Relaxed structures from a DFT study of gaseous HfCl2(NEtMe); name: dichloro(ethylmethylamido)hafnium

They can include metastable forms and fragments. An ion may have rearranged or come apart. Learned potentials proposed many of the starting structures.

The neutral form of HfCl2(NEtMe) (3 C, 2 Cl, 8 H, 1 Hf and 1 N atoms, doublet), relaxed in ωB97X-D3(BJ):
15
pbc="F F F"
Hf 1.94 0.241 -0.607
Cl 3.598 -1.351 -1.127
Cl 2.4 2.546 -0.682
C -0.934 1.699 0.447
C -1.081 0.187 0.368
N 0.138 -0.463 -0.087
C 0.002 -1.915 -0.173
H -1.867 2.162 0.8
H -0.133 1.988 1.148
H -0.698 2.132 -0.538
H -1.36 -0.215 1.361
H -1.912 -0.073 -0.316
H -0.236 -2.355 0.812
H -0.796 -2.203 -0.882
H 0.939 -2.38 -0.525

The cation of HfCl2(NEtMe) (3 C, 2 Cl, 8 H, 1 Hf and 1 N atoms, charge +1, singlet), relaxed in ωB97X-D3(BJ):
15
pbc="F F F"
Hf 1.442 0.727 -0.53
Cl 2.432 0.237 -2.544
Cl 2.9 1.197 1.185
C -0.76 1.657 -0.07
C -0.979 0.164 0.303
N 0.205 -0.664 0
C 0.053 -2.094 0.224
H -1.685 2.228 0.092
H -0.027 2.205 0.573
H -0.562 1.831 -1.16
H -1.237 0.11 1.374
H -1.838 -0.193 -0.288
H -0.165 -2.299 1.285
H -0.764 -2.497 -0.396
H 0.985 -2.608 -0.048

The anion of HfCl2(NEtMe) (3 C, 2 Cl, 8 H, 1 Hf and 1 N atoms, charge -1, singlet), relaxed in ωB97X-D3(BJ):
15
pbc="F F F"
Hf -1.984 -1.17 0.711
Cl -2.388 -2.229 -1.419
Cl -2.793 -1.019 2.975
C 1.052 0.169 -1.594
C -0.102 0.725 -0.752
N -0.336 0.005 0.483
C 0.663 0.2 1.508
H 2.011 0.213 -1.052
H 1.169 0.744 -2.53
H 0.853 -0.883 -1.853
H -1.029 0.686 -1.352
H 0.076 1.802 -0.541
H 1.664 -0.181 1.222
H 0.367 -0.337 2.425
H 0.775 1.275 1.769

The neutral form of HfCl(NEtMe) (3 C, 1 Cl, 8 H, 1 Hf and 1 N atoms, singlet), relaxed in ωB97X-D3(BJ):
14
pbc="F F F"
Hf 1.761 -1.383 -0.389
Cl 3.914 -0.513 -0.133
C 0.47 1.698 0.482
C -0.621 0.677 0.19
N -0.068 -0.615 -0.176
C -1.088 -1.622 -0.463
H 1.11 1.367 1.317
H 0.031 2.669 0.757
H 1.114 1.854 -0.399
H -1.274 0.56 1.077
H -1.271 1.045 -0.628
H -1.728 -1.326 -1.312
H -0.623 -2.592 -0.74
H -1.727 -1.818 0.416

The cation of HfCl(NEtMe) (3 C, 1 Cl, 8 H, 1 Hf and 1 N atoms, charge +1, doublet), relaxed in ωB97X-D3(BJ):
14
pbc="F F F"
Hf -0.547 -1.014 1.507
Cl 0.414 -1.118 3.576
C -1.514 -0.8 -0.799
C -0.301 0.146 -0.909
N 0.444 0.18 0.359
C 1.62 1.039 0.386
H -1.23 -1.869 -0.627
H -2.272 -0.463 -0.045
H -2.083 -0.831 -1.738
H 0.349 -0.21 -1.725
H -0.662 1.155 -1.169
H 2.093 0.985 1.375
H 1.338 2.085 0.184
H 2.35 0.715 -0.374

The anion of HfCl(NEtMe) (3 C, 1 Cl, 8 H, 1 Hf and 1 N atoms, charge -1, doublet), relaxed in ωB97X-D3(BJ):
14
pbc="F F F"
Hf 1.66 -1.417 -0.756
Cl 3.986 -0.857 -1.186
C 0.577 1.693 0.424
C -0.568 0.689 0.346
N -0.134 -0.59 -0.145
C -1.213 -1.55 -0.241
H 1.376 1.319 1.085
H 0.226 2.664 0.814
H 1.023 1.855 -0.571
H -1.031 0.587 1.355
H -1.371 1.106 -0.305
H -2.017 -1.216 -0.932
H -0.833 -2.516 -0.631
H -1.682 -1.768 0.743
